Relaxed crystal structures

LaGdO2Cl2 (P4mm), relaxed in r2SCAN:
{"group": "P4mm", "cell": {"a": 4.028, "c": 6.86}, "sites": [["La", "1a", 0, 0, 0], ["Gd", "1b", 0.5, 0.5, 0.3443], ["O", "2c", 0.5, 0, 0.1829], ["Cl", "1a", 0, 0, 0.5412], ["Cl", "1b", 0.5, 0.5, 0.8019]]}

GdOCl (P4/nmm), relaxed in r2SCAN:
{"group": "P4/nmm", "origin": 2, "cell": {"a": 3.936, "c": 6.758}, "sites": [["Gd", "2c", 0.25, 0.25, 0.1703], ["O", "2a", 0.75, 0.25, 0], ["Cl", "2c", 0.25, 0.25, 0.6303]]}

Gd2SiO (R-3m), relaxed in r2SCAN:
{"group": "R-3m", "cell": {"a": 3.759, "c": 19.124}, "sites": [["Gd", "6c", 0, 0, 0.2616], ["O", "3a", 0, 0, 0], ["Si", "3b", 0, 0, 0.5]]}

GdAlO3 (Pm-3m), relaxed in r2SCAN:
{"group": "Pm-3m", "cell": {"a": 3.705}, "sites": [["Gd", "1a", 0, 0, 0], ["Al", "1b", 0.5, 0.5, 0.5], ["O", "3c", 0, 0.5, 0.5]]}
